Relaxed structures: amorphous SiO2/HfO2 with an oxide layer of 75% W and 25% Mg

Each slab has the added oxide between SiO2 below and HfO2 above. Learned potentials melted, quenched and relaxed it. DFT then relaxed only its middle, for up to 12 steps.

A slab (Hf24Mg2O116Si24W6), relaxed in r2SCAN:
172
Lattice="10.5 0 0 0 10.5 0 0 0 30" pbc="T T F"
O 7.487 4.775 5.124
O 4.785 4.361 5.233
O 6.222 2.207 5.396
O 2.153 3.563 5.593
O 9.976 4.324 5.557
O 9.567 6.902 5.589
Si 6.265 3.812 5.682
O 1.538 8.068 5.809
O 0.274 1.742 5.883
Si 8.825 5.439 5.887
O 8.296 1.01 6.05
O 9.984 9.557 5.978
O 6.051 10.086 5.956
Si 0.625 3.317 6.127
Si 3.409 4.463 6.116
O 2.889 5.972 6.138
O 4.306 8.141 6.213
Si 10.488 8.053 6.327
Si 6.728 1.001 6.38
Si 9.77 0.587 6.471
Si 2.859 7.511 6.578
Si 5.507 8.925 6.959
O 6.395 3.799 7.303
O 8.242 5.737 7.373
O 6.797 7.999 7.397
O 3.838 4.085 7.65
O 0.604 3.731 7.682
O 6.477 1.127 8.008
O 0.049 7.833 7.979
O 9.853 0.628 8.077
Si 7.15 6.618 8.19
O 2.609 7.785 8.161
Si 5.287 4.387 8.312
O 4.895 9.647 8.278
O 5.663 5.964 8.378
Si 1.241 8.113 9.024
Si 5.644 0.296 9.171
Si 0.847 3.571 9.223
Si 0.195 0.566 9.453
O 1.123 9.692 9.497
O 1.005 1.995 9.594
O 2.203 4.376 9.607
O 7.794 6.856 9.639
O 5.697 3.792 9.766
O 10.189 4.529 9.898
O 4.612 1.283 9.972
O 0.964 7.024 10.23
O 6.536 10.063 10.333
O 9.633 0.596 10.636
Si 0.138 5.76 10.88
O 7.943 2.674 11.088
Si 6.621 3.631 11.128
Si 2.624 4.537 11.151
Si 7.81 6.591 11.229
O 3.493 5.875 11.314
Si 4.291 1.934 11.45
O 3.111 3.053 11.525
O 6.986 5.193 11.569
O 9.354 6.297 11.682
O 3.784 8.518 11.723
Si 8.91 1.494 11.8
O 1.166 4.895 11.895
O 7.394 8.027 11.894
Si 6.958 9.627 11.864
O 5.58 2.745 12.044
O 3.733 0.709 12.349
O 7.988 0.259 12.424
Si 3.387 7.092 12.396
O 9.975 2.16 12.786
Si 4.125 9.708 12.823
O 5.735 9.696 12.935
O 1.952 7.332 13.159
Mg 0.839 3.501 13.427
O 4.436 6.618 13.553
O 2.932 4.364 13.833
O 3.321 9.298 14.166
O 0.657 9.767 14.398
O 1.441 2.115 14.697
O 5.702 4.656 14.657
W 3.994 5.288 14.849
O 0.421 4.789 14.854
W 1.782 8.245 14.876
W 0.245 0.903 15.182
O 0.194 7.389 15.317
O 8.974 1.419 15.352
O 2.703 6.576 15.542
O 8.469 4.535 15.675
W 9.886 5.7 15.95
Hf 6.81 5.675 16.05
O 8.281 7.056 16.216
O 5.019 6.593 16.308
O 3.818 3.933 16.38
O 5.846 2.052 16.498
O 2.337 8.777 16.509
O 0.593 0.598 16.826
Hf 7.817 1.776 16.931
O 3.046 1.406 17.333
W 4.372 2.557 17.436
Mg 8.38 8.626 17.37
O 10.383 5.405 17.579
Hf 3.505 7.246 17.558
O 6.546 4.769 17.68
O 7.949 0.062 17.89
O 10.264 8.748 17.957
O 2.42 5.769 18.183
O 8.459 2.86 18.322
O 4.542 8.989 18.482
O 4.943 1.104 18.845
O 1.256 3.096 19.002
O 4.644 3.573 19.011
O 2.218 8.208 19.06
Hf 3.243 10.43 19.099
O 4.633 6.607 19.2
O 7.915 8.264 19.201
Hf 6.054 5.26 19.506
W 0.555 8.661 19.494
Hf 1.382 4.973 19.626
O 1.194 10.492 19.636
O 8.167 5.27 19.765
Hf 8.098 10.429 19.969
O 0.09 6.89 20.08
Hf 8.424 3.185 20.295
O 9.565 1.392 20.385
O 6.982 1.548 20.39
Hf 5.062 8.229 20.383
O 3.091 1.518 20.539
Hf 5.032 2.229 20.54
Hf 1.056 1.999 20.553
Hf 8.443 7.057 20.637
O 9.735 9.241 20.825
O 6.392 3.862 20.919
O 10.22 3.967 20.913
O 2.765 4.445 20.91
O 6.462 6.749 20.92
O 3.493 9.438 20.87
O 6.519 9.538 20.928
O 1.288 2.86 22.544
O 4.791 2.857 22.543
O 8.286 2.858 22.541
O 1.293 8.11 22.548
O 4.786 8.108 22.542
O 8.287 8.107 22.545
O 1.288 0.137 22.74
O 4.786 0.136 22.741
O 8.288 0.134 22.739
O 1.289 5.388 22.739
O 4.789 5.385 22.736
O 8.289 5.386 22.739
Hf 3.038 4.273 23.025
Hf 6.537 4.273 23.025
Hf 10.038 4.275 23.026
Hf 3.037 9.522 23.03
Hf 6.536 9.523 23.027
Hf 10.038 9.524 23.029
Hf 1.288 1.61 24.129
Hf 4.788 1.61 24.13
Hf 8.287 1.611 24.127
Hf 1.29 6.859 24.131
Hf 4.789 6.86 24.127
Hf 8.289 6.86 24.13
O 3.039 2.905 24.501
O 6.538 2.907 24.503
O 10.035 2.907 24.5
O 3.041 8.155 24.507
O 6.535 8.156 24.501
O 10.037 8.155 24.505
O 3.036 0.464 24.556
O 6.538 0.465 24.551
O 10.037 0.465 24.554
O 3.04 5.712 24.552
O 6.539 5.714 24.551
O 10.039 5.714 24.553

A slab (Hf24Mg2O116Si24W6), relaxed in r2SCAN:
172
Lattice="10.5 0 0 0 10.5 0 0 0 30" pbc="T T F"
O 8.751 1.072 5.177
O 0.899 1.515 5.294
O 9.747 3.645 5.384
O 7.981 8.925 5.454
O 6.188 0.344 5.654
O 3.649 1.097 5.709
O 9.071 6.394 5.661
Si 9.928 2.061 5.764
Si 7.746 10.481 5.894
O 7.373 4.471 6.033
Si 8.949 4.845 6.166
Si 2.13 1.106 6.292
Si 8.864 7.868 6.336
O 10.311 8.581 6.415
Si 5.07 1.144 6.507
O 5.533 2.681 6.673
O 1.906 10.106 6.869
Si 6.373 3.944 7.184
O 9.815 1.931 7.394
O 2.064 2.247 7.426
O 8.029 0.079 7.5
O 5.334 5.141 7.525
Si 0.784 9.171 7.552
O 9.45 4.824 7.723
O 8.181 7.773 7.821
O 4.922 0.519 8.007
O 1.421 7.861 8.238
Si 9.256 0.728 8.332
O 7.304 3.575 8.477
O 10.433 10.126 8.564
O 3.167 4.187 8.674
Si 4.35 5.271 8.793
Si 2.384 2.801 8.889
O 3.718 6.763 8.873
O 5.979 8.472 8.898
Si 10.261 4.545 9.109
Si 5.041 9.805 9.111
Si 7.385 7.68 9.205
O 0.906 3.429 9.263
Si 2.656 7.861 9.344
O 3.524 9.241 9.398
O 8.742 1.37 9.729
O 0.195 5.98 9.722
O 7.349 6.099 9.69
Si 6.85 4.509 9.842
O 2.876 1.733 9.975
O 5.253 4.79 10.04
O 9.199 4.017 10.201
O 5.734 0.094 10.336
O 8.19 8.541 10.33
Si 8.531 2.643 10.71
O 2.01 7.462 10.791
O 7.068 3.328 10.974
Si 0.682 6.574 11.143
Si 2.845 1.485 11.62
Si 8.815 8.54 11.824
Si 5.555 0.323 11.912
O 10.079 7.529 11.855
O 4.415 1.43 12.123
O 9.137 2.222 12.143
O 2.166 2.896 12.11
O 2.142 0.179 12.155
O 0.979 5.338 12.162
O 9.259 10.024 12.365
O 5.223 9.363 12.549
O 6.963 0.721 12.634
O 5.38 6.755 12.799
O 7.638 8.07 12.834
Si 1.991 4.285 12.86
O 3.402 5.049 12.959
Si 6.08 8.158 13.247
W 8.646 0.982 13.455
Si 4.061 6.326 13.637
Mg 2.457 9.673 13.765
O 3.175 7.687 13.918
O 10.245 1.745 14.22
O 1.47 3.914 14.388
O 7.666 2.108 14.619
O 4.811 2.596 14.704
O 2.274 1.287 14.77
O 5.927 8.348 14.837
O 8.796 10.242 14.922
O 0.764 9.085 14.971
O 4.402 6.109 15.227
W 1.089 2.363 15.349
O 3.578 9.556 15.475
W 6.126 2.379 15.744
O 7.108 4.293 15.804
W 3.993 7.891 15.866
O 6.151 0.674 16.227
O 9.904 3.67 16.212
W 10.176 9.683 16.187
Mg 6.707 9.312 16.34
O 0.143 0.857 16.506
W 8.559 4.646 16.771
O 8.956 6.353 16.947
O 2.574 7.478 16.924
O 8.549 8.908 16.934
O 1.783 2.73 17.065
O 5.284 8.041 17.206
O 5.528 3.002 17.421
O 0.364 8.922 17.83
O 8.147 4.04 18.432
Hf 8.822 7.921 18.653
Hf 1.967 7.779 18.836
O 6.958 9.221 18.887
O 3.605 1.164 18.994
Hf 1.854 2.338 18.996
O 3.634 9.015 19.035
O 0.063 1.21 19.129
O 3.686 6.513 19.119
O 7.201 6.671 19.074
O 0.106 6.77 19.161
O 7.195 1.593 19.277
Hf 5.196 2.467 19.279
Hf 5.382 7.911 19.284
Hf 9.046 2.549 19.613
O 0.42 3.725 19.562
O 3.292 3.599 19.661
O 9.047 9.262 20.233
O 5.663 4.113 20.331
O 1.677 9.123 20.47
Hf 7.115 10.43 20.5
Hf 3.804 5.264 20.605
Hf 0.035 5.394 20.629
Hf 7.237 5.359 20.612
Hf 3.588 10.344 20.555
Hf 0.16 10.387 20.66
O 5.388 9.262 20.841
O 8.781 4.016 20.92
O 1.899 1.215 21.037
O 5.321 1.242 21.021
O 1.917 6.135 21.047
O 8.912 1.195 21.142
O 5.454 6.539 21.071
O 8.891 6.549 21.128
O 0.143 0.062 22.735
O 3.644 0.057 22.733
O 7.148 0.055 22.733
O 0.15 5.312 22.74
O 3.642 5.305 22.738
O 7.144 5.306 22.735
O 0.146 2.59 22.926
O 3.645 2.583 22.93
O 7.147 2.582 22.929
O 0.147 7.838 22.929
O 3.645 7.831 22.932
O 7.147 7.832 22.93
Hf 1.893 1.471 23.215
Hf 5.395 1.469 23.217
Hf 8.897 1.47 23.219
Hf 1.895 6.719 23.224
Hf 5.395 6.718 23.221
Hf 8.898 6.721 23.22
Hf 0.146 4.056 24.321
Hf 3.645 4.054 24.321
Hf 7.146 4.054 24.319
Hf 0.147 9.308 24.319
Hf 3.646 9.305 24.317
Hf 7.147 9.305 24.318
O 1.894 0.1 24.688
O 5.395 0.098 24.69
O 8.894 0.098 24.694
O 1.894 2.906 24.745
O 5.396 2.906 24.743
O 8.898 2.906 24.747
O 1.896 5.349 24.7
O 5.394 5.347 24.693
O 8.893 5.348 24.691
O 1.896 8.159 24.748
O 5.396 8.157 24.744
O 8.897 8.157 24.746

A slab (Hf24Mg2O116Si24W6), relaxed in r2SCAN:
172
Lattice="10.5 0 0 0 10.5 0 0 0 31" pbc="T T F"
O 8.5 3.417 5.374
O 6.526 1.433 5.893
Si 7.221 2.867 6.294
O 3.839 0.305 6.462
O 5.876 3.805 6.507
Si 9.366 3.855 6.764
Si 5.399 0.698 6.859
O 9.153 5.465 6.916
O 0.466 3.497 6.984
O 6.089 9.77 7.127
O 1.533 9.385 7.314
Si 2.679 0.043 7.61
O 8.234 2.994 7.646
O 3.312 3.668 7.607
O 7.688 7.738 7.704
O 1.906 1.447 7.842
Si 4.943 3.433 7.818
Si 1.785 3.06 7.909
O 5.182 1.82 8.049
Si 8.811 6.591 8.037
O 10.291 7.312 8.229
Si 6.584 8.789 8.294
Si 1.046 8.331 8.492
O 2.461 7.602 8.936
O 5.242 8.067 8.917
O 5.672 4.279 8.997
O 3.459 9.999 8.956
O 8.081 5.749 9.235
O 7.314 9.8 9.343
O 1.367 3.552 9.405
Si 3.756 8.474 9.488
O 0.505 9.265 9.706
Si 6.949 4.74 9.869
O 7.616 3.425 10.539
O 10.067 2.404 10.793
Si 0.745 3.493 10.903
O 6.214 5.763 10.881
O 0.155 7.183 10.95
Si 7.185 9.983 10.956
O 3.898 8.177 11.058
O 8.122 0.798 11.216
Si 8.549 2.359 11.344
Si 0.427 8.754 11.263
O 7.184 8.346 11.438
O 0.105 4.801 11.658
O 5.846 10.482 11.758
O 1.959 3.061 11.869
Si 6.876 6.796 11.909
Si 10.017 6.241 12.097
O 8.385 6.207 12.166
O 1.77 8.993 12.216
O 9.67 9.285 12.153
Si 3.271 8.418 12.523
O 8.631 2.899 12.883
O 3.771 4.725 12.889
O 5.75 6.717 13.1
Si 2.707 3.539 13.203
Si 5.73 10.084 13.345
O 6.113 2.859 13.395
O 10.401 7.097 13.442
O 4.356 9.239 13.369
O 3.135 7.086 13.489
O 3.53 2.252 13.72
Si 4.399 6 13.682
O 7.283 9.628 13.736
W 8.898 8.646 13.848
Si 7.573 3.125 14.082
Si 4.999 2.175 14.355
O 1.645 3.943 14.396
O 5.414 0.647 14.498
O 8.114 7.307 14.631
O 0.729 1.284 14.931
O 7.48 4.541 14.851
Mg 1.127 7.838 14.974
O 10.006 9.233 15.029
O 7.883 1.993 15.228
O 4.69 5.526 15.201
W 0.944 2.764 15.736
O 5.068 2.958 15.77
O 2.573 9.06 15.758
Mg 8.51 5.874 15.935
O 10.479 6.474 15.962
W 5.772 4.548 16.488
O 9.779 3.179 16.55
Si 8.315 2.392 16.75
O 6.669 6.204 16.778
O 2.165 2.482 16.882
O 7.343 8.751 17.104
O 7.223 3.559 17.234
O 4.542 7.882 17.477
W 2.869 9.33 17.502
O 1.614 7.711 17.676
O 8.389 1.187 17.771
W 0.342 6.416 17.767
O 4.276 10.399 17.829
O 4.817 4.721 17.924
W 6.239 7.736 17.94
O 1.52 10.391 17.947
O 1.313 4.989 18.027
O 8.993 5.838 17.961
O 6.542 6.468 19.403
O 6.247 8.906 19.508
Hf 8.541 0.381 19.625
O 0.074 6.801 19.613
O 3.021 9.06 19.646
O 10.267 1.434 19.659
O 6.542 1.034 19.79
O 3.154 6.378 19.843
O 9.979 9.393 19.803
O 3.067 1.123 19.879
O 3.114 3.905 19.948
O 6.628 3.978 19.898
Hf 8.311 5.145 19.928
Hf 4.785 0.044 20.001
O 10.111 4.19 19.957
Hf 1.3 0.098 20.076
Hf 4.794 5.126 20.13
Hf 1.492 5.207 20.258
O 8.387 6.702 21.184
O 8.421 1.482 21.349
Hf 6.611 2.516 21.331
Hf 10.119 2.675 21.332
Hf 3.115 7.802 21.291
Hf 6.629 7.885 21.309
Hf 10.094 7.992 21.286
Hf 3.099 2.503 21.384
O 4.974 6.676 21.5
O 4.86 1.437 21.57
O 1.303 1.454 21.631
O 1.363 6.704 21.663
O 1.351 9.241 21.693
O 4.843 9.24 21.681
O 8.253 9.177 21.733
O 1.369 3.951 21.833
O 4.871 3.954 21.793
O 8.338 3.984 21.775
O 3.095 2.824 23.44
O 6.592 2.828 23.442
O 10.098 2.832 23.438
O 3.097 8.076 23.431
O 6.597 8.08 23.435
O 10.096 8.082 23.439
O 3.098 0.103 23.633
O 6.599 0.107 23.628
O 10.098 0.108 23.625
O 3.096 5.35 23.627
O 6.598 5.355 23.63
O 10.095 5.359 23.636
Hf 1.343 4.24 23.922
Hf 4.846 4.235 23.921
Hf 8.347 4.242 23.923
Hf 1.347 9.49 23.917
Hf 4.848 9.489 23.917
Hf 8.348 9.491 23.918
Hf 3.097 1.573 25.024
Hf 6.598 1.573 25.023
Hf 10.098 1.575 25.02
Hf 3.098 6.823 25.015
Hf 6.598 6.826 25.018
Hf 10.098 6.829 25.024
O 1.346 0.425 25.446
O 4.85 0.426 25.445
O 8.348 0.425 25.446
O 1.343 2.867 25.396
O 4.843 2.868 25.4
O 8.349 2.867 25.393
O 1.349 5.678 25.447
O 4.847 5.677 25.441
O 1.349 8.119 25.39
O 4.846 8.118 25.389
O 8.347 8.12 25.391
O 8.345 5.679 25.452

A slab (Hf24Mg2O116Si24W6), relaxed in r2SCAN:
172
Lattice="10.5 0 0 0 10.5 0 0 0 30" pbc="T T F"
O 8.848 3.365 5.236
O 1.021 2.878 5.256
O 9.662 0.844 5.386
O 3.728 3.622 5.421
O 1.872 5.429 5.443
O 8.934 8.699 5.383
O 8.555 5.945 5.465
O 5.6 1.878 5.724
O 6.349 4.383 5.717
Si 10.038 2.383 5.776
Si 2.183 3.877 5.851
Si 7.954 4.515 5.982
O 3.03 7.819 6.07
Si 8.817 10.15 6.118
Si 5.149 3.364 6.169
Si 9.135 7.288 6.185
O 4.617 9.996 6.238
O 7.244 10.468 6.235
Si 1.817 6.752 6.398
O 0.26 7.228 6.362
Si 5.798 0.552 6.614
Si 4.233 8.568 6.905
O 5.679 7.827 7.1
O 10.024 2.492 7.404
O 2.139 3.711 7.472
O 8.223 7.359 7.543
O 8.171 4.303 7.597
O 9.385 9.998 7.619
O 4.959 3.397 7.797
O 2.187 6.271 7.909
O 5.723 0.973 8.197
Si 9.48 3.697 8.345
Si 6.803 7.678 8.269
O 0.044 4.913 8.448
O 3.749 8.803 8.419
O 1.15 9.013 8.416
Si 1.66 4.864 8.504
Si 10.202 9.527 8.9
Si 5.306 2.337 8.996
O 6.263 6.511 9.271
Si 2.451 8.796 9.346
O 7.079 8.946 9.31
O 9.329 3.117 9.832
O 9.514 8.349 9.807
O 10.367 0.295 9.91
O 6.511 2.931 9.915
O 4.085 2.05 10.045
O 2.18 4.584 9.976
O 2.342 7.469 10.255
O 2.512 10.017 10.396
Si 8.102 8.67 10.584
Si 6.095 6.562 10.897
Si 9.506 3.224 11.435
O 4.685 7.178 11.398
O 7.369 7.481 11.415
Si 9.982 0.263 11.472
Si 6.517 3.524 11.45
O 6.076 5.069 11.451
Si 1.875 4.476 11.56
O 8.597 9.885 11.592
Si 3.929 2.162 11.683
Si 3.09 7.217 11.674
O 0.272 4.189 11.809
O 2.767 3.231 12.044
O 8.042 3.562 12.011
Si 2.427 10.033 12.011
O 9.822 1.75 12.066
O 5.393 2.628 12.224
O 2.396 5.862 12.247
O 3.407 0.77 12.377
O 0.806 10.318 12.396
O 2.824 8.562 12.569
Mg 0.74 0.894 14.311
O 6.649 4.057 14.527
O 1.709 2.536 14.662
O 3.676 4.602 14.813
O 2.14 10.181 14.81
O 4.643 0.992 15.336
O 9.377 9.058 15.443
W 2.321 3.92 15.6
O 4.508 8.636 15.642
O 9.903 1.292 15.68
O 1.019 5.19 15.671
W 3.638 10.182 15.797
O 8.607 5.517 16.026
W 6.943 4.763 16.052
O 5.675 5.932 16.471
Mg 4.414 7.276 17.004
W 9.251 8.786 17.127
Hf 10.227 5.344 17.211
O 10.1 3.287 17.315
O 2.698 3.524 17.321
O 7.101 3.499 17.34
W 9.914 1.415 17.432
O 10.402 7.397 17.412
O 7.779 7.805 17.391
O 8.4 0.153 17.542
O 2.477 6.918 17.519
O 3.225 10.313 17.564
O 0.413 10.357 17.703
O 0.935 1.899 18.92
O 1.061 5.284 18.939
O 8.937 5.357 19.004
O 4.131 7.897 18.968
O 8.876 1.916 19.137
Hf 2.195 0.238 19.234
O 6.364 1.781 19.248
O 6.425 5.438 19.24
O 3.472 1.869 19.31
O 3.54 5.309 19.338
W 2.439 6.973 19.28
O 6.491 8.897 19.285
O 9.112 8.871 19.326
Hf 2.355 3.579 19.407
Hf 7.401 3.596 19.393
Hf 7.554 7.143 19.506
O 1.675 8.717 19.455
Hf 7.506 0.124 19.584
Hf 4.911 1.799 20.712
Hf 10.171 1.867 20.73
Hf 10.177 5.269 20.651
Hf 4.95 8.785 20.697
O 0.757 0.137 20.805
Hf 4.988 5.376 20.757
O 0.936 6.896 20.75
Hf 10.461 8.739 20.76
O 0.835 3.566 20.858
O 6.019 3.591 20.9
O 3.485 10.402 20.936
O 6.011 0.072 21.044
O 6.129 7.114 21.047
O 8.754 3.612 21.08
O 8.872 7.019 21.114
O 8.735 0.233 21.171
O 3.525 3.585 21.172
O 3.501 7.097 21.155
O 4.662 1.828 22.816
O 9.909 1.825 22.796
O 4.66 5.327 22.815
O 9.909 5.32 22.8
O 4.662 8.822 22.814
O 9.91 8.826 22.798
O 2.134 1.824 23.003
O 7.381 1.821 23
O 2.135 5.321 23.006
O 7.38 5.323 22.993
O 2.136 8.826 23.005
O 7.381 8.821 22.99
Hf 3.25 0.075 23.297
Hf 8.498 0.072 23.277
Hf 3.252 3.572 23.301
Hf 8.498 3.573 23.278
Hf 3.253 7.074 23.298
Hf 8.5 7.072 23.278
Hf 0.657 1.822 24.386
Hf 5.917 1.821 24.397
Hf 0.661 5.319 24.388
Hf 5.917 5.322 24.395
Hf 0.661 8.823 24.386
Hf 5.919 8.819 24.393
O 1.806 0.073 24.819
O 4.621 0.075 24.77
O 7.065 0.066 24.811
O 9.865 0.078 24.752
O 1.809 3.57 24.822
O 4.623 3.576 24.775
O 7.065 3.573 24.811
O 9.867 3.572 24.753
O 1.808 7.072 24.815
O 4.621 7.074 24.774
O 7.066 7.072 24.809
O 9.868 7.073 24.752

A slab (Hf24Mg2O116Si24W6), relaxed in r2SCAN:
172
Lattice="10.5 0 0 0 10.5 0 0 0 30" pbc="T T F"
O 0.058 4.29 5.118
O 0.013 8.662 5.11
O 9.067 2.102 5.226
O 8.322 10.027 5.189
O 1.52 6.485 5.361
O 8.272 7.332 5.383
O 2.578 8.879 5.449
O 6.614 1.457 5.507
O 2.605 4.09 5.483
O 8.034 4.657 5.58
Si 9.26 3.594 5.787
Si 1.286 8.006 5.838
Si 9.034 8.709 5.759
Si 8.101 0.973 5.862
Si 1.323 4.971 5.857
O 4.821 10.1 5.873
O 4.25 2.17 5.967
O 4.728 7.453 6.004
O 4.949 4.838 6.305
Si 3.943 8.838 6.3
Si 5.319 1.043 6.363
Si 3.852 3.66 6.395
Si 8.076 6.075 6.387
Si 5.199 6.271 7.01
O 6.773 6.34 7.271
O 9.481 3.463 7.404
O 9.126 8.83 7.384
O 8.233 0.871 7.485
O 1.112 4.947 7.486
O 9.29 6.03 7.469
O 1.049 8.034 7.451
O 3.565 8.89 7.879
O 5.707 0.946 7.953
O 3.523 3.583 7.955
Si 10.117 4.784 8.108
Si 10.39 8.672 8.386
O 4.507 6.543 8.457
Si 7.152 0.854 8.704
O 1.491 1.993 8.732
O 0.313 10.126 8.917
Si 3.687 7.787 9.128
Si 2.842 2.829 9.177
O 7.434 2.245 9.558
O 10.235 4.497 9.643
O 10.205 7.657 9.621
Si 0.682 0.967 9.712
O 7.261 10.141 9.759
O 3.785 1.701 9.909
O 2.299 7.285 9.854
O 9.851 1.634 10.316
O 2.599 3.955 10.309
O 4.549 8.371 10.391
Si 0.89 7.276 10.672
Si 8.457 2.282 10.832
O 1.666 0.597 10.954
Si 3.163 1.128 11.306
Si 10.291 4.468 11.261
Si 7.553 10.179 11.369
O 8.829 3.718 11.523
O 0.336 5.991 11.488
O 9.008 9.543 11.602
O 0.919 8.436 11.817
Si 4.785 9.049 11.839
O 7.727 1.229 11.87
Si 2.508 3.811 11.949
O 4.054 10.466 11.927
O 0.874 3.64 12.124
O 6.371 9.332 12.091
O 3.103 2.339 12.368
Si 10.061 8.841 12.585
O 3.321 4.951 12.675
O 6.744 6.242 12.913
O 9.287 7.549 13.126
O 4.129 8.189 13.098
Mg 5.136 5.134 13.188
O 0.04 9.911 13.745
O 6.26 3.687 13.973
W 8.074 6.464 14.071
O 9.112 5.096 14.158
O 4.75 6.259 14.824
W 3.574 7.675 14.831
O 1.855 7.245 14.875
O 8.087 7.866 15.31
W 10.131 0.236 15.351
O 8.428 0.076 15.616
O 0.068 1.931 15.55
W 6.787 3.398 15.628
O 6.431 1.699 15.848
O 7.051 5.628 15.784
O 3.869 9.182 15.758
O 3.427 1.212 16.129
O 8.487 3.4 16.243
O 3.498 6.872 16.721
O 0.409 9.944 16.724
O 5.498 3.886 16.917
O 0.772 4.617 16.908
Hf 1.456 6.399 16.947
Hf 5.275 5.96 16.961
O 10.308 7.355 17.141
Hf 8.345 7.287 17.178
W 3.894 0.11 17.328
Mg 7.388 0.604 17.259
Hf 10.129 3.134 17.407
O 6.209 7.593 17.488
O 5.672 10.042 17.61
O 9.214 1.253 18.055
O 1.182 1.991 18.178
O 2.502 9.825 18.231
O 8.201 5.719 18.37
O 8.141 8.974 18.394
O 3.221 3.888 18.526
Hf 0.356 0.164 18.739
O 4.161 1.402 18.694
O 6.832 1.959 18.697
O 2.168 6.552 18.829
Hf 5.386 3.341 18.992
O 5.081 5.444 19.007
W 6.028 8.67 19.142
O 9.406 3.563 19.391
O 4.328 8.245 19.463
Hf 2.537 2.338 19.626
O 0.439 8.811 19.598
Hf 8.345 1.906 19.97
Hf 2.293 8.294 20.004
Hf 3.223 5.24 20.113
O 7.012 7.478 20.066
O 9.365 0.09 20.228
O 6.257 10.067 20.235
Hf 8.475 5.321 20.267
Hf 8.886 8.635 20.329
O 1.525 0.723 20.423
O 6.905 3.812 20.618
O 4.303 3.273 20.67
O 1.723 3.884 20.685
O 9.738 6.901 20.723
O 2.138 6.708 21.23
O 7.491 1.301 21.708
O 10.056 1.814 21.849
O 2.526 9.274 21.819
O 9.775 4.814 21.946
O 7.611 6.032 22.041
O 7.783 8.863 22.096
O 4.194 5.246 22.157
O 5.099 8.62 22.238
Hf 0.988 0.07 22.438
Hf 0.702 3.415 22.402
Hf 5.686 3.728 22.423
Hf 6.128 10.466 22.505
O 4.991 1.806 22.578
Hf 0.594 6.677 22.66
O 0.136 8.646 22.774
O 2.015 1.966 22.929
Hf 6.266 7.149 23.185
Hf 8.686 1.651 23.348
O 1.63 4.872 23.409
O 7.319 3.146 23.47
Hf 8.474 4.959 23.565
Hf 3.474 8.786 23.641
Hf 8.859 8.93 23.807
O 6.196 5.222 23.872
O 2.177 7.199 23.867
O 7.508 0.107 24.014
O 10.007 0.202 23.959
Hf 3.601 1.556 24.011
O 9.782 3.339 23.991
Hf 3.484 5.459 23.972
O 9.557 6.619 24.051
O 4.792 10.367 24.131
O 2.279 10.348 24.171
O 4.563 7.172 24.404
O 3.932 3.506 24.486
O 7.325 7.907 24.578
